Relaxed structures from a DFT study of the As vacancy at the Ga core of the 30° Shockley partial in GaAs (F-43m)

They can include metastable forms and reference structures, such as a clean host or a free molecule. Learned potentials proposed many of the starting structures, and made any amorphous part.

The defect in the perfect supercell (As287Ga288, charge +2, net moment 1 μB), relaxed in r2SCAN:
575
Lattice="20.8284 -19.6372 0 20.8284 19.6372 0 0 0 16.0337" pbc="T T T"
As 20.832 -17.179 0.001
Ga 23.15 -16.363 0
As 16.202 -13.906 0.001
As 23.144 -13.909 0
Ga 18.518 -13.088 0.001
Ga 25.459 -13.095 0.001
As 11.572 -10.636 0
As 18.515 -10.636 0
As 25.455 -10.639 0.001
Ga 13.887 -9.818 0
Ga 20.829 -9.818 0
Ga 27.767 -9.827 0.004
As 13.887 -7.365 0
As 20.828 -7.364 0
As 27.762 -7.368 0.001
Ga 30.073 -6.57 0.027
Ga 9.259 -6.547 0
Ga 16.2 -6.546 0
Ga 23.139 -6.545 0.001
As 9.259 -4.093 0
As 16.2 -4.092 0
As 23.139 -4.091 0
As 37.03 -4.107 0.028
Ga 4.636 -3.272 0
Ga 11.573 -3.276 0
Ga 18.512 -3.273 0
Ga 25.446 -3.266 0.001
As 4.632 -0.819 0.001
As 11.572 -0.821 0
As 18.512 -0.819 0.001
As 25.447 -0.815 0.001
As 39.349 -0.812 0.004
Ga 0.016 0.007 0
Ga 6.948 -0.003 0
Ga 13.886 -0.005 0
Ga 20.823 0.001 0.001
Ga 27.751 0.014 0.008
Ga 34.732 0.02 0.029
As 6.945 2.453 0.001
As 13.886 2.451 0
As 20.826 2.455 0.001
As 27.765 2.462 0.001
As 34.716 2.465 0.001
Ga 9.259 3.266 0
Ga 16.198 3.267 0
Ga 23.137 3.275 0.001
Ga 30.076 3.281 0.001
Ga 37.035 3.282 0.004
As 9.256 5.723 0.001
As 16.2 5.725 0.001
As 23.141 5.729 0.001
As 30.085 5.731 0
Ga 11.571 6.53 0
Ga 18.515 6.539 0.001
Ga 25.454 6.548 0.001
Ga 32.399 6.55 0.001
As 11.568 8.994 0.004
As 18.518 8.996 0.002
As 25.457 9.001 0.001
Ga 20.834 9.815 0
Ga 27.772 9.819 0
As 13.9 12.281 0.025
As 20.835 12.271 0.002
As 27.773 12.272 0.001
Ga 23.151 13.091 0.001
As 23.147 15.546 0.001
Ga 18.544 16.377 0
Ga 32.261 -3.176 0.234
Ga 19.68 -16.358 2.006
As 19.674 -13.906 2.005
As 26.613 -13.913 2.005
Ga 15.045 -13.087 2.006
Ga 21.989 -13.09 2.005
As 15.044 -10.635 2.004
As 21.986 -10.636 2.005
As 28.923 -10.644 2.007
Ga 10.415 -9.818 2.004
Ga 17.359 -9.817 2.005
Ga 24.298 -9.82 2.006
As 10.416 -7.365 2.005
As 17.358 -7.364 2.004
As 24.297 -7.365 2.004
As 31.232 -7.378 2.019
Ga 33.534 -6.569 2.024
Ga 12.73 -6.547 2.005
Ga 19.67 -6.545 2.004
Ga 26.606 -6.549 2.009
As 5.788 -4.092 2.005
As 12.73 -4.093 2.005
As 19.67 -4.091 2.005
As 26.605 -4.094 2.003
As 33.582 -4.108 2.023
Ga 8.103 -3.275 2.005
Ga 15.043 -3.275 2.005
Ga 21.981 -3.271 2.005
Ga 28.908 -3.26 2.027
Ga 35.885 -3.241 2.025
As 1.161 -0.817 2.006
As 8.102 -0.82 2.005
As 15.043 -0.82 2.005
As 21.981 -0.817 2.005
As 28.92 -0.812 2.005
As 35.883 -0.801 2.02
Ga 3.479 0.001 2.004
Ga 10.416 -0.004 2.004
Ga 17.355 -0.002 2.005
Ga 24.29 0.005 2.007
Ga 31.224 0.016 2.027
Ga 38.204 0.015 2.011
As 3.474 2.454 2.005
As 10.415 2.451 2.005
As 17.356 2.454 2.005
As 24.295 2.458 2.005
As 31.243 2.464 2.003
As 38.191 2.463 2.007
Ga 5.789 3.269 2.005
Ga 12.728 3.265 2.004
Ga 19.669 3.271 2.005
Ga 26.606 3.28 2.007
Ga 33.558 3.283 2.009
As 12.728 5.723 2.005
As 19.671 5.727 2.006
As 26.612 5.731 2.005
As 33.558 5.732 2.004
Ga 8.098 6.536 2.006
Ga 15.041 6.537 2.003
Ga 21.984 6.545 2.005
Ga 28.925 6.549 2.005
As 15.045 9 2.008
As 21.987 9 2.005
As 28.929 9.001 2.005
Ga 10.407 9.798 2.011
Ga 17.362 9.811 2.004
Ga 24.302 9.819 2.005
As 17.362 12.27 2.009
As 24.302 12.273 2.006
Ga 19.68 13.089 2.004
Ga 26.618 13.091 2.005
As 19.674 15.544 2.009
Ga 21.995 16.368 2.003
As 20.833 -17.179 4.009
Ga 23.149 -16.363 4.009
As 16.203 -13.905 4.009
As 23.144 -13.91 4.009
Ga 18.518 -13.087 4.009
Ga 25.458 -13.095 4.009
As 11.573 -10.635 4.008
As 18.516 -10.635 4.009
As 25.455 -10.639 4.009
Ga 13.887 -9.817 4.009
Ga 20.829 -9.818 4.009
Ga 27.766 -9.825 4.011
As 13.887 -7.364 4.009
As 20.828 -7.364 4.008
As 27.764 -7.368 4.011
Ga 9.259 -6.547 4.009
Ga 16.201 -6.546 4.009
Ga 23.139 -6.546 4.009
Ga 30.07 -6.55 4.02
As 9.258 -4.093 4.009
As 16.201 -4.092 4.009
As 23.141 -4.091 4.008
As 30.08 -4.094 4.013
As 37.033 -4.091 4.013
Ga 4.633 -3.273 4.008
Ga 11.573 -3.276 4.009
Ga 18.513 -3.273 4.009
Ga 25.449 -3.268 4.012
Ga 32.38 -3.258 4.03
As 4.631 -0.819 4.009
As 11.572 -0.821 4.009
As 18.512 -0.818 4.009
As 25.452 -0.816 4.009
As 32.401 -0.811 4.013
As 39.35 -0.813 4.012
Ga 0.011 0.006 4.01
Ga 6.947 -0.003 4.008
Ga 13.885 -0.004 4.008
Ga 20.824 0.001 4.009
Ga 27.759 0.009 4.014
Ga 34.714 0.017 4.021
As 6.944 2.452 4.009
As 13.885 2.452 4.008
As 20.826 2.455 4.009
As 27.768 2.459 4.009
As 34.717 2.464 4.011
Ga 9.258 3.266 4.009
Ga 16.197 3.27 4.008
Ga 23.137 3.275 4.01
Ga 30.079 3.279 4.012
Ga 37.034 3.282 4.011
As 9.256 5.722 4.009
As 16.199 5.728 4.008
As 23.141 5.729 4.009
As 30.086 5.73 4.008
Ga 11.569 6.535 4.01
Ga 18.513 6.543 4.008
Ga 25.454 6.548 4.009
Ga 32.4 6.55 4.009
As 11.57 8.993 4.012
As 18.515 9 4.01
As 25.457 9.001 4.009
Ga 13.881 9.809 4.011
Ga 20.83 9.818 4.008
Ga 27.772 9.818 4.009
As 13.887 12.269 4.013
As 20.83 12.273 4.01
As 27.773 12.272 4.009
Ga 16.201 13.091 4.01
Ga 23.147 13.092 4.008
As 23.144 15.546 4.009
Ga 18.522 16.373 4.011
Ga 19.678 -16.359 6.013
As 19.674 -13.907 6.013
As 26.614 -13.913 6.013
Ga 15.045 -13.086 6.013
Ga 21.989 -13.09 6.013
As 15.044 -10.634 6.013
As 21.985 -10.637 6.013
As 28.925 -10.642 6.013
Ga 10.415 -9.818 6.013
Ga 17.359 -9.816 6.013
Ga 24.298 -9.82 6.013
As 10.416 -7.365 6.013
As 17.358 -7.363 6.013
As 24.296 -7.365 6.013
As 31.239 -7.37 6.013
Ga 33.548 -6.552 6.012
Ga 12.73 -6.547 6.013
Ga 19.671 -6.545 6.013
Ga 26.604 -6.547 6.013
As 5.786 -4.092 6.013
As 12.729 -4.093 6.013
As 19.672 -4.091 6.013
As 26.609 -4.092 6.013
As 33.564 -4.095 6.014
Ga 8.102 -3.275 6.013
Ga 15.043 -3.275 6.013
Ga 21.983 -3.271 6.013
Ga 28.914 -3.264 6.014
Ga 35.874 -3.261 6.013
As 1.162 -0.817 6.013
As 8.101 -0.821 6.013
As 15.042 -0.82 6.013
As 21.983 -0.817 6.013
As 28.923 -0.814 6.013
As 35.877 -0.811 6.013
Ga 3.478 0.001 6.013
Ga 10.416 -0.005 6.013
Ga 17.354 -0.001 6.013
Ga 24.293 0.004 6.013
Ga 31.23 0.012 6.014
Ga 38.193 0.011 6.013
As 3.474 2.454 6.013
As 10.414 2.451 6.013
As 17.355 2.455 6.013
As 24.297 2.457 6.013
As 31.243 2.46 6.013
As 38.19 2.461 6.013
Ga 5.789 3.27 6.013
Ga 12.728 3.265 6.013
Ga 19.668 3.273 6.013
Ga 26.608 3.278 6.013
Ga 33.556 3.284 6.013
As 12.728 5.722 6.013
As 19.669 5.728 6.013
As 26.613 5.73 6.013
As 33.558 5.733 6.013
Ga 8.099 6.538 6.013
Ga 15.04 6.54 6.013
Ga 21.983 6.546 6.013
Ga 28.926 6.547 6.013
As 15.043 8.998 6.012
As 21.985 9.001 6.013
As 28.93 9 6.013
Ga 10.407 9.808 6.013
Ga 17.357 9.816 6.012
Ga 24.3 9.82 6.013
As 17.358 12.273 6.012
As 24.3 12.274 6.013
Ga 19.675 13.093 6.013
Ga 26.617 13.091 6.013
As 19.674 15.547 6.013
Ga 21.991 16.368 6.013
As 20.833 -17.179 8.017
Ga 23.149 -16.363 8.017
As 16.203 -13.905 8.017
As 23.144 -13.91 8.017
Ga 18.518 -13.087 8.017
Ga 25.458 -13.095 8.017
As 11.572 -10.635 8.018
As 18.516 -10.635 8.017
As 25.455 -10.639 8.017
Ga 13.887 -9.817 8.017
Ga 20.829 -9.818 8.017
Ga 27.766 -9.825 8.015
As 13.887 -7.364 8.017
As 20.828 -7.364 8.018
As 27.764 -7.368 8.015
Ga 9.259 -6.547 8.017
Ga 16.201 -6.546 8.017
Ga 23.139 -6.546 8.017
Ga 30.071 -6.55 8.007
As 9.258 -4.093 8.017
As 16.201 -4.092 8.017
As 23.141 -4.091 8.018
As 30.081 -4.094 8.015
As 37.034 -4.091 8.011
Ga 4.633 -3.273 8.018
Ga 11.573 -3.276 8.017
Ga 18.513 -3.273 8.017
Ga 25.45 -3.268 8.015
Ga 32.381 -3.259 8
As 4.631 -0.819 8.017
As 11.572 -0.821 8.017
As 18.512 -0.818 8.017
As 25.452 -0.816 8.018
As 32.401 -0.812 8.015
As 39.35 -0.813 8.014
Ga 0.011 0.006 8.016
Ga 6.947 -0.003 8.017
Ga 13.885 -0.004 8.017
Ga 20.824 0.001 8.017
Ga 27.759 0.009 8.013
Ga 34.714 0.017 8.007
As 6.944 2.452 8.017
As 13.885 2.452 8.017
As 20.826 2.455 8.016
As 27.768 2.459 8.018
As 34.717 2.464 8.015
Ga 9.258 3.266 8.017
Ga 16.197 3.269 8.018
Ga 23.137 3.275 8.016
Ga 30.079 3.278 8.015
Ga 37.034 3.282 8.015
As 9.256 5.722 8.017
As 16.199 5.727 8.017
As 23.141 5.729 8.016
As 30.086 5.729 8.019
Ga 11.569 6.535 8.016
Ga 18.513 6.543 8.017
Ga 25.454 6.548 8.017
Ga 32.4 6.55 8.017
As 11.57 8.993 8.014
As 18.515 9 8.015
As 25.457 9.001 8.016
Ga 13.881 9.809 8.014
Ga 20.83 9.817 8.017
Ga 27.772 9.818 8.017
As 13.888 12.269 8.011
As 20.83 12.273 8.015
As 27.773 12.272 8.016
Ga 16.201 13.091 8.015
Ga 23.147 13.092 8.017
As 23.144 15.546 8.017
Ga 18.522 16.373 8.014
Ga 19.68 -16.358 10.02
As 19.674 -13.906 10.021
As 26.613 -13.913 10.021
Ga 15.045 -13.087 10.02
Ga 21.989 -13.09 10.021
As 15.044 -10.635 10.022
As 21.986 -10.636 10.021
As 28.923 -10.643 10.019
Ga 10.415 -9.818 10.021
Ga 17.359 -9.817 10.021
Ga 24.298 -9.82 10.02
As 10.416 -7.365 10.021
As 17.358 -7.364 10.022
As 24.297 -7.365 10.021
As 31.232 -7.378 10.008
Ga 33.535 -6.567 9.999
Ga 12.73 -6.547 10.021
Ga 19.67 -6.545 10.021
Ga 26.606 -6.549 10.017
As 5.788 -4.093 10.021
As 12.729 -4.093 10.021
As 19.67 -4.091 10.021
As 26.607 -4.093 10.024
As 33.581 -4.108 10.005
Ga 8.103 -3.275 10.021
Ga 15.043 -3.275 10.021
Ga 21.981 -3.271 10.021
Ga 28.911 -3.261 10.002
Ga 35.884 -3.243 9.998
As 1.161 -0.817 10.02
As 8.102 -0.821 10.021
As 15.042 -0.82 10.021
As 21.981 -0.817 10.021
As 28.921 -0.813 10.022
As 35.882 -0.802 10.007
Ga 3.479 0.001 10.021
Ga 10.416 -0.005 10.021
Ga 17.355 -0.002 10.021
Ga 24.29 0.005 10.02
Ga 31.226 0.012 10.003
Ga 38.203 0.015 10.014
As 3.474 2.454 10.021
As 10.415 2.451 10.021
As 17.356 2.454 10.021
As 24.295 2.458 10.021
As 31.244 2.462 10.024
As 38.191 2.463 10.019
Ga 5.789 3.269 10.021
Ga 12.728 3.265 10.021
Ga 19.669 3.271 10.021
Ga 26.606 3.28 10.02
Ga 33.558 3.282 10.017
As 12.728 5.723 10.02
As 19.671 5.727 10.02
As 26.612 5.731 10.021
As 33.558 5.732 10.022
Ga 8.098 6.536 10.02
Ga 15.041 6.536 10.022
Ga 21.984 6.545 10.021
Ga 28.925 6.549 10.021
As 15.045 8.999 10.016
As 21.987 9 10.02
As 28.929 9.001 10.021
Ga 10.407 9.799 10.014
Ga 17.362 9.811 10.021
Ga 24.302 9.819 10.021
As 17.362 12.27 10.015
As 24.302 12.273 10.02
Ga 19.681 13.089 10.021
Ga 26.618 13.091 10.021
As 19.675 15.544 10.015
Ga 21.996 16.368 10.022
Ga 32.284 -3.193 11.827
As 20.832 -17.179 12.025
Ga 23.15 -16.363 12.025
As 16.202 -13.906 12.025
As 23.144 -13.909 12.025
Ga 18.518 -13.088 12.025
Ga 25.459 -13.094 12.025
As 11.572 -10.636 12.026
As 18.515 -10.636 12.026
As 25.455 -10.639 12.025
Ga 13.887 -9.818 12.025
Ga 20.829 -9.818 12.025
Ga 27.767 -9.827 12.021
As 13.887 -7.365 12.026
As 20.828 -7.364 12.026
As 27.762 -7.369 12.024
Ga 30.071 -6.567 11.999
Ga 9.259 -6.547 12.025
Ga 16.2 -6.546 12.026
Ga 23.139 -6.545 12.025
As 9.259 -4.093 12.025
As 16.2 -4.092 12.025
As 23.139 -4.091 12.026
As 30.06 -4.108 12.04
As 37.032 -4.108 11.994
Ga 4.636 -3.273 12.025
Ga 11.573 -3.276 12.025
Ga 18.512 -3.273 12.025
Ga 25.446 -3.267 12.024
As 4.632 -0.819 12.025
As 11.572 -0.821 12.025
As 18.512 -0.819 12.025
As 25.448 -0.815 12.025
As 32.408 -0.791 12.041
As 39.349 -0.812 12.022
Ga 0.016 0.007 12.025
Ga 6.948 -0.003 12.025
Ga 13.886 -0.005 12.025
Ga 20.823 0.001 12.025
Ga 27.751 0.014 12.018
Ga 34.73 0.021 11.997
As 6.944 2.452 12.025
As 13.886 2.451 12.025
As 20.826 2.455 12.025
As 27.765 2.462 12.025
As 34.716 2.465 12.025
Ga 9.259 3.266 12.025
Ga 16.198 3.267 12.025
Ga 23.137 3.276 12.025
Ga 30.076 3.281 12.024
Ga 37.035 3.282 12.021
As 9.256 5.723 12.025
As 16.2 5.725 12.025
As 23.141 5.729 12.025
As 30.085 5.731 12.026
Ga 11.571 6.53 12.025
Ga 18.515 6.539 12.025
Ga 25.454 6.548 12.025
Ga 32.399 6.55 12.025
As 11.569 8.994 12.022
As 18.518 8.996 12.023
As 25.457 9.001 12.025
Ga 13.884 9.789 12.026
Ga 20.834 9.815 12.025
Ga 27.772 9.819 12.025
As 13.901 12.278 11.997
As 20.835 12.271 12.023
As 27.773 12.273 12.025
Ga 16.229 13.069 12.031
Ga 23.151 13.091 12.025
As 23.147 15.546 12.025
Ga 18.545 16.377 12.025
Ga 19.682 -16.36 14.03
As 19.673 -13.908 14.03
As 26.615 -13.91 14.03
Ga 15.045 -13.088 14.03
Ga 21.989 -13.091 14.03
As 15.044 -10.636 14.03
As 21.986 -10.637 14.03
As 28.922 -10.638 14.03
Ga 10.415 -9.818 14.03
Ga 17.358 -9.818 14.03
Ga 24.299 -9.821 14.03
As 10.415 -7.365 14.03
As 17.357 -7.364 14.03
As 24.297 -7.365 14.03
As 31.21 -7.359 14.029
Ga 33.555 -6.783 14.026
Ga 12.73 -6.547 14.03
Ga 19.67 -6.545 14.03
Ga 26.607 -6.547 14.03
As 5.788 -4.092 14.03
As 12.729 -4.093 14.03
As 19.67 -4.091 14.03
As 26.604 -4.092 14.03
Ga 8.104 -3.275 14.03
Ga 15.043 -3.275 14.03
Ga 21.98 -3.271 14.03
Ga 28.897 -3.243 14.028
Ga 36.122 -3.184 14.026
As 1.164 -0.816 14.03
As 8.102 -0.821 14.03
As 15.043 -0.82 14.03
As 21.981 -0.817 14.03
As 28.907 -0.803 14.03
As 35.857 -0.786 14.03
Ga 3.482 0.002 14.03
Ga 10.416 -0.005 14.03
Ga 17.355 -0.002 14.03
Ga 24.289 0.006 14.03
Ga 31.205 0.02 14.028
Ga 38.216 0.013 14.03
As 3.475 2.456 14.03
As 10.415 2.451 14.03
As 17.356 2.453 14.03
As 24.295 2.458 14.03
As 31.24 2.464 14.03
As 38.186 2.463 14.03
Ga 5.791 3.271 14.03
Ga 12.729 3.263 14.03
Ga 19.669 3.271 14.03
Ga 26.605 3.28 14.03
Ga 33.556 3.281 14.03
As 12.728 5.722 14.03
As 19.671 5.726 14.03
As 26.612 5.731 14.03
As 33.558 5.73 14.03
Ga 8.102 6.537 14.03
Ga 15.042 6.532 14.03
Ga 21.985 6.545 14.03
Ga 28.925 6.549 14.03
As 15.047 8.995 14.029
As 21.988 9 14.03
As 28.929 9.001 14.03
Ga 10.414 9.788 14.029
Ga 17.366 9.801 14.029
Ga 24.302 9.819 14.03
As 17.375 12.261 14.029
As 24.303 12.273 14.03
Ga 19.692 13.089 14.029
Ga 26.619 13.091 14.03
As 19.679 15.544 14.03
Ga 22.001 16.369 14.03
As 30.053 -4.109 16.021
As 32.407 -0.784 16.02
Ga 13.883 9.79 16.032
Ga 16.229 13.07 16.027
